Relaxed point defects in BCuS2 (Pna21)

Each is one defect in a periodic cell, named by the atoms that it adds and removes. Nearby atoms may have rearranged, and its site needn't be the most stable one. Unless it was free, the lattice is the bulk crystal's, which may come from another functional.

Cu in place of one S atom (B32Cu33S63, charge -2, atomic moments summing to 0.6 μB), relaxed in r2SCAN:
128
Lattice="0 -7.0029 -11.2705 0 7.0029 -11.2705 11.4253 -7.0029 0" pbc="T T T"
S 4.938 -1.719 -20.269
S 1.964 -0.397 -20.274
Cu 9.651 -6.84 -19.651
Cu 6.556 -5.076 -19.709
Cu 3.843 -3.649 -19.694
B 1.015 -2.053 -19.747
S 9.562 -3.462 -17.791
S 1.167 -2.11 -17.78
S 6.9 -1.365 -17.805
S 3.834 -0.031 -17.775
S 9.431 -6.641 -17.46
S 6.475 -5.266 -17.461
S 3.715 -3.852 -17.463
S 0.782 1.779 -17.472
B 10.337 -4.978 -16.959
B 7.523 -6.812 -16.915
B 4.613 -5.517 -16.943
B 1.81 -3.69 -16.908
Cu 7.467 -3.325 -16.887
Cu 4.853 -1.911 -16.886
Cu 10.578 -8.533 -16.823
Cu 1.748 -0.157 -16.838
S 7.554 -6.968 -14.956
S 4.525 -5.606 -14.978
S 10.231 -4.884 -15.028
S 4.518 1.392 -14.971
S 1.863 3.484 -14.969
S 1.867 -3.537 -14.935
S 7.576 0.024 -14.938
S 7.662 -3.143 -14.684
S 10.63 -1.762 -14.687
S 10.647 -8.791 -14.597
S 4.922 -1.727 -14.634
S 1.972 -0.371 -14.636
B 9.568 -3.31 -14.166
B 9.584 -10.334 -14.071
B 6.777 -8.482 -14.097
B 3.861 -7.182 -14.102
Cu 9.629 -6.848 -14.102
Cu 0.857 -5.41 -14.058
Cu 6.573 -5.079 -14.052
B 1.078 -2.032 -14.092
B 6.785 -1.495 -14.109
B 3.862 -0.186 -14.096
Cu 0.869 1.595 -14.131
Cu 3.95 -3.661 -14.01
S 9.6 -3.575 -12.244
S 1.155 4.87 -12.157
S 9.556 -10.501 -12.114
S 6.885 -8.393 -12.141
S 3.849 -7.029 -12.138
S 1.192 -2.122 -12.134
S 6.914 -1.444 -12.138
S 3.848 -0.043 -12.136
S 9.46 -6.715 -11.906
S 0.811 1.728 -11.906
S 0.792 -5.251 -11.81
S 6.534 -5.268 -11.805
S 3.757 -3.864 -11.806
S 9.455 0.306 -11.792
S 6.493 1.704 -11.808
S 3.726 3.142 -11.797
B 10.385 -5.095 -11.399
B 10.347 -12.018 -11.288
B 7.608 -6.824 -11.291
B 4.669 -5.527 -11.296
B 1.845 -3.699 -11.271
B 7.548 0.15 -11.265
B 4.626 1.473 -11.293
B 1.794 3.267 -11.296
Cu 7.47 -10.353 -11.202
Cu 4.845 -8.918 -11.242
Cu 10.564 -8.603 -11.242
Cu 1.777 -7.199 -11.206
Cu 4.856 -1.908 -11.237
Cu 10.511 -1.732 -11.193
Cu 1.765 -0.166 -11.185
Cu 7.641 -3.376 -11.113
Cu 10.074 -4.608 -9.528
S 10.238 -11.916 -9.34
S 7.677 -6.927 -9.312
S 4.544 -5.616 -9.335
S 1.866 -3.541 -9.315
S 7.555 0.036 -9.303
S 4.5 1.397 -9.336
S 1.719 3.374 -9.309
S 7.692 -10.133 -9.004
S 10.629 -8.782 -9.004
S 4.898 -1.711 -8.991
S 1.933 -0.339 -8.986
S 7.708 -3.113 -8.906
S 10.589 -1.782 -8.925
B 9.601 -10.323 -8.482
B 6.838 -8.44 -8.488
B 3.866 -7.194 -8.474
B 1.063 -2.018 -8.498
B 6.739 -1.472 -8.467
B 3.822 -0.189 -8.469
Cu 0.597 1.5 -8.464
Cu 9.832 -6.718 -8.441
Cu 0.863 -5.437 -8.437
Cu 6.584 -5.068 -8.422
Cu 3.951 -3.664 -8.388
B 9.49 -3.28 -8.209
S 1.185 -2.105 -6.535
S 6.874 -1.375 -6.518
S 3.814 -0.027 -6.498
S 9.503 -3.381 -6.326
S 9.423 -6.589 -6.214
S 6.483 -5.267 -6.169
S 3.734 -3.857 -6.182
S 0.745 1.806 -6.189
Cu 10.56 -8.528 -5.663
B 4.629 -5.526 -5.664
B 1.828 -3.674 -5.658
B 7.566 -6.799 -5.642
B 10.317 -4.942 -5.623
Cu 4.847 -1.907 -5.608
Cu 1.717 -0.129 -5.57
Cu 7.4 -3.329 -5.519
S 10.228 -4.905 -3.67
S 4.913 -1.729 -3.357
S 1.96 -0.353 -3.36
S 7.665 -3.145 -3.324
B 1.049 -2.02 -2.851
Cu 6.564 -5.104 -2.784
Cu 9.648 -6.861 -2.725
Cu 3.934 -3.666 -2.733

B in place of one S atom (B33Cu32S63, charge -1), relaxed in r2SCAN:
128
Lattice="0 -7.0029 -11.2705 0 7.0029 -11.2705 11.4253 -7.0029 0" pbc="T T T"
S 4.947 -1.721 -20.267
S 1.977 -0.394 -20.267
Cu 6.572 -5.092 -19.699
Cu 3.869 -3.653 -19.688
B 1.038 -2.046 -19.746
Cu 9.662 -6.866 -19.646
S 9.56 -3.478 -17.761
S 1.181 -2.111 -17.784
S 6.898 -1.388 -17.787
S 3.843 -0.031 -17.767
S 6.497 -5.279 -17.452
S 3.733 -3.856 -17.462
S 9.449 -6.659 -17.445
S 0.788 1.77 -17.448
Cu 10.556 -8.615 -16.886
B 7.55 -6.83 -16.914
B 4.633 -5.523 -16.94
B 10.346 -4.99 -16.924
B 1.825 -3.695 -16.918
Cu 4.847 -1.911 -16.882
Cu 7.473 -3.339 -16.844
Cu 1.767 -0.164 -16.826
S 4.528 -5.606 -14.976
S 10.229 -4.891 -14.977
S 7.584 0.032 -14.951
S 4.525 1.397 -14.965
S 7.577 -6.976 -14.945
S 1.865 -3.527 -14.945
S 1.864 3.47 -14.942
S 10.63 -8.779 -14.631
S 7.671 -3.142 -14.646
S 10.636 -1.772 -14.647
S 4.917 -1.722 -14.635
S 1.959 -0.349 -14.621
B 9.584 -10.327 -14.09
B 6.786 -8.484 -14.101
B 3.866 -7.181 -14.098
Cu 0.854 -5.407 -14.063
Cu 6.571 -5.09 -14.059
B 9.575 -3.312 -14.09
B 1.065 -2.021 -14.104
B 6.783 -1.477 -14.119
B 3.86 -0.178 -14.093
Cu 9.654 -6.836 -14.001
Cu 3.945 -3.66 -14.012
Cu 0.838 1.601 -14.042
S 9.56 -3.464 -12.156
S 6.884 -1.386 -12.162
S 9.559 -10.473 -12.122
S 6.894 -8.391 -12.14
S 3.842 -7.031 -12.133
S 1.178 -2.107 -12.141
S 3.835 -0.031 -12.13
S 1.186 4.889 -12.15
S 9.448 -6.62 -11.801
S 6.504 -5.273 -11.811
S 0.785 -5.23 -11.814
S 3.741 -3.857 -11.808
S 9.45 0.35 -11.811
S 6.493 1.729 -11.807
S 0.755 1.769 -11.801
S 3.722 3.145 -11.792
B 10.346 -11.99 -11.29
B 7.584 -6.809 -11.276
B 4.646 -5.524 -11.297
B 1.836 -3.685 -11.271
B 7.551 0.178 -11.275
B 4.629 1.479 -11.29
B 1.803 3.289 -11.277
Cu 7.477 -10.341 -11.191
Cu 4.848 -8.911 -11.242
Cu 10.554 -8.566 -11.223
Cu 1.765 -7.166 -11.194
B 10.323 -4.942 -11.152
Cu 7.492 -3.326 -11.216
Cu 4.85 -1.908 -11.241
Cu 10.562 -1.598 -11.247
Cu 1.757 -0.151 -11.18
B 10.217 -4.774 -9.427
S 10.238 -11.915 -9.333
S 7.67 -6.933 -9.297
S 4.538 -5.616 -9.334
S 1.865 -3.545 -9.307
S 7.575 0.025 -9.311
S 4.52 1.395 -9.332
S 1.739 3.372 -9.289
S 7.698 -10.14 -8.99
S 10.634 -8.788 -8.973
S 7.684 -3.161 -9.011
S 10.626 -1.799 -8.997
S 4.924 -1.735 -8.994
S 1.967 -0.358 -8.974
Cu 9.844 -6.62 -8.569
B 9.601 -10.333 -8.455
B 6.838 -8.46 -8.462
B 3.878 -7.191 -8.462
B 9.598 -3.435 -8.521
B 1.074 -2.027 -8.477
B 6.791 -1.503 -8.484
B 3.86 -0.192 -8.461
Cu 0.525 1.541 -8.548
Cu 0.862 -5.436 -8.426
Cu 6.572 -5.089 -8.421
Cu 3.945 -3.669 -8.376
S 9.55 -3.477 -6.508
S 1.19 -2.115 -6.511
S 6.89 -1.4 -6.52
S 3.838 -0.034 -6.495
S 9.447 -6.64 -6.225
S 6.503 -5.273 -6.173
S 3.744 -3.86 -6.17
S 0.779 1.78 -6.198
B 7.578 -6.816 -5.651
B 4.645 -5.525 -5.657
B 10.338 -4.976 -5.672
Cu 10.564 -8.571 -5.621
B 1.839 -3.687 -5.636
Cu 7.491 -3.338 -5.556
Cu 4.851 -1.908 -5.605
Cu 1.753 -0.147 -5.565
S 10.234 -4.897 -3.704
S 7.678 -3.148 -3.351
S 4.923 -1.726 -3.357
S 1.967 -0.353 -3.358
Cu 6.571 -5.096 -2.786
B 1.066 -2.021 -2.839
Cu 9.66 -6.844 -2.741
Cu 3.943 -3.658 -2.729

B in place of one S atom (B33Cu32S63, charge -3), loosely relaxed in r2SCAN:
128
Lattice="0 -7.0029 -11.2705 0 7.0029 -11.2705 11.4253 -7.0029 0" pbc="T T T"
S 4.866 -1.701 -20.27
S 1.923 -0.319 -20.242
B 1.097 -2.015 -19.761
Cu 9.733 -6.785 -19.672
Cu 6.579 -5.112 -19.685
Cu 3.922 -3.659 -19.645
S 9.559 -3.46 -17.79
S 1.199 -2.116 -17.793
S 6.89 -1.39 -17.808
S 3.841 -0.023 -17.765
S 9.469 -6.633 -17.463
S 0.791 1.786 -17.47
S 6.52 -5.259 -17.439
S 3.756 -3.852 -17.441
B 10.375 -4.961 -16.954
Cu 10.575 -8.584 -16.895
B 7.579 -6.808 -16.919
B 4.657 -5.526 -16.919
B 1.845 -3.687 -16.909
Cu 4.856 -1.894 -16.877
Cu 7.516 -3.321 -16.836
Cu 1.753 -0.143 -16.844
S 4.534 -5.594 -14.963
S 10.243 -4.887 -14.975
S 7.583 0.025 -14.95
S 4.535 1.395 -14.962
S 7.585 -6.965 -14.95
S 1.864 -3.522 -14.949
S 1.873 3.466 -14.922
S 10.63 -8.771 -14.655
S 10.65 -1.78 -14.667
S 7.687 -3.142 -14.628
S 4.923 -1.722 -14.626
S 1.974 -0.342 -14.638
B 9.587 -10.318 -14.101
B 6.784 -8.477 -14.123
B 3.864 -7.169 -14.089
Cu 0.848 -5.411 -14.068
Cu 6.576 -5.081 -14.051
B 9.596 -3.317 -14.096
B 1.067 -2.001 -14.092
B 6.784 -1.48 -14.101
B 3.868 -0.174 -14.075
Cu 0.856 1.589 -14.052
Cu 9.663 -6.835 -14.012
Cu 3.946 -3.658 -13.994
S 9.555 -10.475 -12.156
S 6.884 -8.386 -12.168
S 1.18 -2.125 -12.175
S 3.834 -7.008 -12.125
S 9.571 -3.465 -12.127
S 6.879 -1.389 -12.143
S 3.842 -0.034 -12.113
S 1.195 4.896 -12.149
S 0.772 -5.232 -11.853
S 9.445 -6.644 -11.814
S 6.491 -5.267 -11.807
S 3.734 -3.85 -11.798
S 9.449 0.357 -11.831
S 6.51 1.728 -11.832
S 0.797 1.752 -11.8
S 3.751 3.148 -11.809
B 10.371 -11.98 -11.303
B 7.54 -6.812 -11.278
B 4.619 -5.476 -11.28
B 10.352 -4.991 -11.285
B 7.57 0.187 -11.281
B 4.655 1.48 -11.293
B 1.841 3.309 -11.275
Cu 7.479 -10.331 -11.223
Cu 4.835 -8.889 -11.249
Cu 10.567 -8.599 -11.237
Cu 1.739 -7.143 -11.18
Cu 7.488 -3.335 -11.199
Cu 4.844 -1.935 -11.175
Cu 10.569 -1.574 -11.248
B 1.805 -3.694 -11.134
Cu 1.757 -0.206 -11.147
B 1.679 -3.481 -9.497
S 10.245 -11.834 -9.372
S 7.483 -6.955 -9.338
S 4.483 -5.535 -9.301
S 10.26 -4.913 -9.325
S 7.638 0.049 -9.319
S 4.584 1.426 -9.344
S 1.857 3.45 -9.316
S 7.577 -10.178 -9.009
S 10.419 -8.717 -9.024
S 7.704 -3.141 -8.997
S 10.65 -1.773 -9.001
S 2.127 -0.452 -8.962
S 4.988 -1.742 -8.94
B 9.515 -10.218 -8.55
B 6.734 -8.495 -8.511
B 3.833 -7.14 -8.471
Cu 0.953 -5.126 -8.501
B 9.603 -3.326 -8.475
B 6.807 -1.447 -8.5
B 3.948 -0.167 -8.493
Cu 9.533 -6.806 -8.378
Cu 6.559 -5.071 -8.427
Cu 3.26 -3.896 -8.357
B 1.826 -2.312 -8.44
Cu 0.925 1.476 -8.434
S 1.276 -2.155 -6.552
S 9.574 -3.477 -6.508
S 6.926 -1.37 -6.525
S 3.886 -0.014 -6.495
S 9.457 -6.656 -6.179
S 6.504 -5.278 -6.181
S 3.759 -3.872 -6.188
S 0.8 1.76 -6.18
Cu 10.646 -8.611 -5.69
B 7.56 -6.824 -5.651
B 4.636 -5.511 -5.661
B 10.356 -4.99 -5.668
B 1.862 -3.665 -5.603
Cu 7.479 -3.33 -5.589
Cu 4.873 -1.924 -5.628
Cu 1.796 -0.205 -5.592
S 10.235 -4.893 -3.716
S 7.679 -3.141 -3.382
S 4.923 -1.717 -3.371
S 1.977 -0.351 -3.371
Cu 9.671 -6.853 -2.761
Cu 6.574 -5.087 -2.799
B 1.082 -2.019 -2.839
Cu 3.956 -3.653 -2.74

B in place of one S atom (B33Cu32S63, charge -2, atomic moments summing to 0.6 μB), relaxed in r2SCAN:
128
Lattice="0 -7.0029 -11.2705 0 7.0029 -11.2705 11.4253 -7.0029 0" pbc="T T T"
S 4.935 -1.731 -20.266
S 1.98 -0.375 -20.266
B 1.039 -2.033 -19.767
Cu 6.57 -5.096 -19.7
Cu 3.874 -3.659 -19.681
Cu 9.67 -6.862 -19.647
S 9.559 -3.479 -17.765
S 1.183 -2.111 -17.791
S 6.896 -1.387 -17.795
S 3.844 -0.027 -17.771
S 6.496 -5.279 -17.451
S 3.734 -3.857 -17.458
S 0.787 1.77 -17.451
S 9.447 -6.658 -17.445
Cu 10.554 -8.62 -16.889
B 7.545 -6.833 -16.913
B 4.631 -5.523 -16.939
B 10.344 -4.989 -16.923
B 1.821 -3.694 -16.919
Cu 4.85 -1.91 -16.883
Cu 7.474 -3.336 -16.845
Cu 1.767 -0.166 -16.83
S 4.527 -5.607 -14.974
S 10.231 -4.895 -14.975
S 4.526 1.396 -14.969
S 7.577 -6.977 -14.946
S 1.865 -3.526 -14.943
S 7.583 0.029 -14.949
S 1.864 3.471 -14.947
S 10.632 -8.781 -14.633
S 7.672 -3.145 -14.642
S 10.635 -1.776 -14.645
S 4.918 -1.724 -14.635
S 1.961 -0.348 -14.625
B 9.588 -10.331 -14.092
B 6.786 -8.487 -14.103
B 3.865 -7.183 -14.097
Cu 0.854 -5.406 -14.064
Cu 6.571 -5.092 -14.055
B 9.577 -3.318 -14.075
B 1.067 -2.019 -14.103
B 6.784 -1.48 -14.113
B 3.861 -0.178 -14.093
Cu 9.65 -6.84 -14.002
Cu 3.944 -3.661 -14.009
Cu 0.845 1.603 -14.04
S 6.89 -1.397 -12.157
S 1.189 4.887 -12.153
S 9.561 -10.472 -12.124
S 6.887 -8.396 -12.144
S 3.842 -7.028 -12.133
S 9.567 -3.481 -12.147
S 1.177 -2.101 -12.139
S 3.841 -0.032 -12.132
S 9.447 -6.639 -11.809
S 6.51 -5.277 -11.809
S 0.787 -5.229 -11.815
S 3.743 -3.857 -11.805
S 9.454 0.346 -11.81
S 6.498 1.724 -11.811
S 0.764 1.773 -11.808
S 3.732 3.143 -11.799
B 10.346 -11.989 -11.291
B 7.591 -6.823 -11.266
B 4.654 -5.525 -11.295
B 1.834 -3.68 -11.271
B 7.554 0.173 -11.274
B 4.632 1.48 -11.292
B 1.809 3.285 -11.272
Cu 7.479 -10.343 -11.195
Cu 4.847 -8.914 -11.242
Cu 10.553 -8.566 -11.219
Cu 1.763 -7.166 -11.195
Cu 7.499 -3.335 -11.196
Cu 4.852 -1.909 -11.24
Cu 10.564 -1.609 -11.243
Cu 1.76 -0.142 -11.182
B 10.318 -4.963 -11.102
B 10.18 -4.79 -9.421
S 10.234 -11.91 -9.337
S 7.652 -6.954 -9.294
S 4.547 -5.614 -9.334
S 1.861 -3.531 -9.311
S 7.57 0.025 -9.312
S 4.517 1.393 -9.334
S 1.784 3.414 -9.304
S 7.689 -10.148 -8.992
S 10.618 -8.769 -8.967
S 7.681 -3.145 -8.994
S 10.634 -1.783 -8.995
S 4.907 -1.723 -8.995
S 1.944 -0.335 -8.975
B 9.6 -10.324 -8.466
B 6.817 -8.466 -8.482
B 3.877 -7.19 -8.47
Cu 9.824 -6.61 -8.515
B 9.642 -3.488 -8.524
B 1.06 -2.01 -8.486
B 6.771 -1.504 -8.492
B 3.836 -0.19 -8.468
Cu 0.527 1.584 -8.52
Cu 0.859 -5.429 -8.429
Cu 6.586 -5.078 -8.425
Cu 3.943 -3.668 -8.381
S 9.561 -3.485 -6.513
S 1.189 -2.112 -6.517
S 6.889 -1.398 -6.523
S 3.836 -0.031 -6.497
S 9.449 -6.646 -6.221
S 6.506 -5.272 -6.173
S 3.745 -3.858 -6.174
S 0.782 1.783 -6.202
B 7.582 -6.818 -5.654
B 4.649 -5.525 -5.663
B 10.341 -4.978 -5.674
Cu 10.563 -8.576 -5.619
B 1.836 -3.684 -5.64
Cu 7.505 -3.335 -5.565
Cu 4.852 -1.905 -5.608
Cu 1.751 -0.145 -5.566
S 10.236 -4.901 -3.705
S 7.68 -3.15 -3.357
S 4.921 -1.728 -3.36
S 1.966 -0.353 -3.36
Cu 6.571 -5.097 -2.788
B 1.065 -2.023 -2.836
Cu 9.66 -6.847 -2.74
Cu 3.941 -3.662 -2.733

B in place of one Cu atom (B33Cu31S64, charge +2), relaxed in r2SCAN:
128
Lattice="0 -7.0029 -11.2705 0 7.0029 -11.2705 11.4253 -7.0029 0" pbc="T T T"
S 2.02 -0.315 -20.526
S 4.947 -1.722 -20.287
B 1.033 -2.036 -19.815
Cu 9.606 -6.828 -19.654
Cu 6.54 -5.092 -19.695
Cu 3.967 -3.646 -19.653
S 1.182 -2.07 -17.867
S 9.55 -3.456 -17.751
S 6.893 -1.402 -17.794
S 3.818 -0.03 -17.836
S 3.753 -3.855 -17.462
S 0.777 1.785 -17.48
S 9.443 -6.65 -17.448
S 6.497 -5.286 -17.448
B 1.856 -3.672 -16.97
Cu 10.573 -8.587 -16.889
B 7.547 -6.838 -16.916
B 4.637 -5.531 -16.949
B 10.339 -4.979 -16.938
Cu 4.842 -1.893 -16.904
Cu 1.746 -0.148 -16.857
Cu 7.469 -3.35 -16.835
S 4.537 -5.63 -14.972
S 10.245 -4.883 -14.981
S 1.878 -3.532 -15
S 7.554 0.023 -14.954
S 4.499 1.38 -14.996
S 7.591 -6.992 -14.947
S 1.848 3.515 -14.93
S 4.905 -1.735 -14.66
S 10.636 -8.793 -14.635
S 7.682 -3.152 -14.639
S 10.631 -1.727 -14.613
S 1.946 -0.363 -14.641
B 3.853 -7.222 -14.171
B 9.572 -10.339 -14.146
B 6.81 -8.51 -14.12
Cu 0.934 -5.419 -14.051
Cu 6.582 -5.107 -14.072
B 9.587 -3.309 -14.107
B 1.083 -2.057 -14.131
B 6.761 -1.495 -14.129
B 3.848 -0.193 -14.118
Cu 0.859 1.602 -14.067
Cu 9.668 -6.838 -14.023
Cu 3.95 -3.679 -14.038
S 1.261 -2.259 -12.181
S 6.842 -1.441 -12.167
S 3.801 -0.019 -12.15
S 9.685 -10.422 -12.147
S 6.951 -8.451 -12.149
S 9.563 -3.437 -12.136
S 1.208 5.163 -12.052
S 3.858 -7.087 -12.044
S 9.51 -6.639 -11.819
S 1.083 -5.532 -11.795
S 6.532 -5.344 -11.833
S 3.859 -3.866 -11.821
S 9.305 0.39 -11.817
S 6.446 1.702 -11.823
S 0.807 1.908 -11.83
S 3.736 3.192 -11.823
B 2.065 -7.131 -11.338
B 7.61 -6.862 -11.263
B 10.363 -4.938 -11.289
B 2.003 -3.84 -11.296
Cu 1.702 -0.173 -11.258
B 7.444 0.124 -11.278
B 4.589 1.487 -11.294
Cu 7.638 -10.442 -11.228
Cu 4.927 -8.942 -11.247
Cu 10.719 -8.529 -11.247
B 4.7 -5.51 -11.242
Cu 7.484 -3.375 -11.207
Cu 4.83 -1.872 -11.24
Cu 10.494 -1.555 -11.247
B 1.889 3.405 -11.212
B 9.693 -11.927 -11.136
S 10.164 -11.888 -9.339
S 7.618 -6.987 -9.311
S 4.607 -5.565 -9.314
S 10.239 -4.88 -9.339
S 1.867 -3.582 -9.329
S 7.528 0.015 -9.313
S 4.5 1.401 -9.344
S 1.875 3.474 -9.293
S 7.676 -10.156 -8.995
S 10.637 -8.785 -9.002
S 7.679 -3.15 -9.004
S 10.615 -1.751 -9.012
S 4.903 -1.738 -9.002
S 1.959 -0.376 -9.034
B 6.805 -8.482 -8.475
B 3.947 -7.149 -8.521
Cu 0.856 -5.442 -8.476
B 9.571 -3.316 -8.458
B 1.072 -2.041 -8.505
B 6.76 -1.496 -8.469
B 3.853 -0.188 -8.481
B 9.557 -10.306 -8.431
Cu 9.685 -6.839 -8.372
Cu 6.652 -5.1 -8.415
Cu 3.911 -3.65 -8.364
Cu 0.84 1.556 -8.447
S 9.556 -3.466 -6.493
S 1.179 -2.11 -6.538
S 6.889 -1.411 -6.517
S 3.845 -0.036 -6.517
S 9.451 -6.645 -6.176
S 6.49 -5.287 -6.185
S 3.738 -3.848 -6.169
S 0.788 1.792 -6.209
B 4.619 -5.525 -5.69
B 10.356 -4.983 -5.665
B 1.837 -3.669 -5.654
Cu 10.572 -8.576 -5.607
B 7.546 -6.828 -5.647
Cu 7.471 -3.358 -5.573
Cu 4.852 -1.908 -5.609
Cu 1.764 -0.146 -5.632
S 10.28 -4.902 -3.695
S 7.678 -3.186 -3.371
S 4.928 -1.749 -3.351
S 1.994 -0.335 -3.427
B 1.072 -1.924 -2.881
Cu 6.538 -5.114 -2.794
Cu 3.922 -3.683 -2.764
Cu 9.606 -6.81 -2.741

B in place of one Cu atom (B33Cu31S64, charge +1, atomic moments summing to 0.6 μB), relaxed in r2SCAN:
128
Lattice="0 -7.0029 -11.2705 0 7.0029 -11.2705 11.4253 -7.0029 0" pbc="T T T"
S 2.022 -0.306 -20.523
S 4.953 -1.718 -20.283
B 1.026 -2.03 -19.815
Cu 9.598 -6.797 -19.674
Cu 6.537 -5.088 -19.702
Cu 3.965 -3.644 -19.656
S 1.184 -2.072 -17.868
S 6.891 -1.397 -17.784
S 3.818 -0.029 -17.841
S 9.552 -3.453 -17.742
S 9.446 -6.647 -17.46
S 3.752 -3.857 -17.462
S 0.78 1.787 -17.488
S 6.499 -5.287 -17.449
B 1.854 -3.674 -16.965
Cu 10.578 -8.581 -16.892
B 7.554 -6.839 -16.914
B 4.641 -5.534 -16.95
B 10.341 -4.977 -16.94
Cu 4.839 -1.893 -16.906
Cu 1.745 -0.146 -16.864
Cu 7.47 -3.351 -16.836
S 4.544 -5.632 -14.973
S 10.244 -4.882 -14.98
S 1.875 -3.537 -14.997
S 4.499 1.38 -14.999
S 7.597 -7.003 -14.942
S 7.55 0.018 -14.947
S 1.844 3.517 -14.93
S 4.897 -1.738 -14.664
S 10.649 -8.787 -14.646
S 7.681 -3.158 -14.64
S 10.631 -1.72 -14.611
S 1.949 -0.361 -14.649
B 3.859 -7.226 -14.174
B 9.6 -10.336 -14.114
B 6.822 -8.524 -14.099
Cu 6.593 -5.117 -14.071
B 9.588 -3.305 -14.107
B 1.088 -2.054 -14.13
B 6.753 -1.504 -14.126
B 3.843 -0.192 -14.12
Cu 0.858 1.6 -14.068
Cu 9.677 -6.841 -14.02
Cu 0.92 -5.426 -14.029
Cu 3.947 -3.685 -14.04
S 9.84 -10.421 -12.218
S 1.31 -2.244 -12.188
S 6.805 -1.469 -12.17
S 3.778 -0.022 -12.153
S 6.985 -8.494 -12.131
S 9.567 -3.426 -12.138
S 1.208 5.168 -12.051
S 3.875 -7.097 -12.046
S 9.517 -6.636 -11.816
S 1.084 -5.544 -11.772
S 6.543 -5.361 -11.833
S 3.859 -3.884 -11.821
S 9.249 0.415 -11.803
S 6.41 1.685 -11.833
S 0.804 1.918 -11.832
S 3.727 3.194 -11.821
Cu 10.731 -8.526 -11.252
B 2.082 -7.12 -11.338
B 7.614 -6.888 -11.264
B 10.36 -4.931 -11.295
B 2.002 -3.844 -11.298
Cu 10.48 -1.513 -11.257
Cu 1.682 -0.159 -11.253
B 7.424 0.101 -11.305
B 4.575 1.48 -11.307
Cu 7.715 -10.58 -11.179
Cu 4.942 -8.95 -11.243
B 4.711 -5.52 -11.245
Cu 7.487 -3.388 -11.211
Cu 4.796 -1.878 -11.24
B 1.882 3.424 -11.218
B 9.424 -11.869 -11.089
S 10.191 -11.862 -9.36
S 4.491 1.401 -9.35
S 7.622 -6.991 -9.309
S 4.612 -5.567 -9.317
S 10.236 -4.873 -9.343
S 1.893 -3.564 -9.332
S 7.519 0.015 -9.325
S 1.871 3.484 -9.297
S 7.674 -10.148 -8.976
S 10.639 -8.79 -9
S 7.681 -3.145 -9.009
S 4.904 -1.73 -9.003
S 10.611 -1.739 -9.015
S 1.957 -0.367 -9.031
B 6.814 -8.489 -8.469
B 3.941 -7.15 -8.527
Cu 0.855 -5.427 -8.497
B 9.574 -3.308 -8.461
B 1.071 -2.037 -8.512
B 6.762 -1.486 -8.471
B 3.849 -0.183 -8.482
Cu 0.839 1.566 -8.451
B 9.556 -10.333 -8.421
Cu 9.695 -6.84 -8.374
Cu 6.655 -5.1 -8.414
Cu 3.931 -3.65 -8.361
S 9.557 -3.462 -6.496
S 1.181 -2.109 -6.54
S 6.891 -1.408 -6.517
S 3.845 -0.037 -6.516
S 9.45 -6.645 -6.177
S 6.491 -5.285 -6.182
S 3.738 -3.847 -6.166
S 0.788 1.792 -6.213
B 4.619 -5.526 -5.692
B 10.353 -4.983 -5.664
B 1.833 -3.669 -5.656
Cu 10.572 -8.573 -5.604
B 7.543 -6.829 -5.636
Cu 7.473 -3.353 -5.565
Cu 4.855 -1.907 -5.603
Cu 1.763 -0.144 -5.63
S 10.28 -4.903 -3.709
S 7.683 -3.19 -3.364
S 1.997 -0.329 -3.424
S 4.933 -1.753 -3.343
B 1.072 -1.919 -2.881
Cu 6.534 -5.108 -2.793
Cu 3.915 -3.684 -2.763
Cu 9.603 -6.798 -2.723
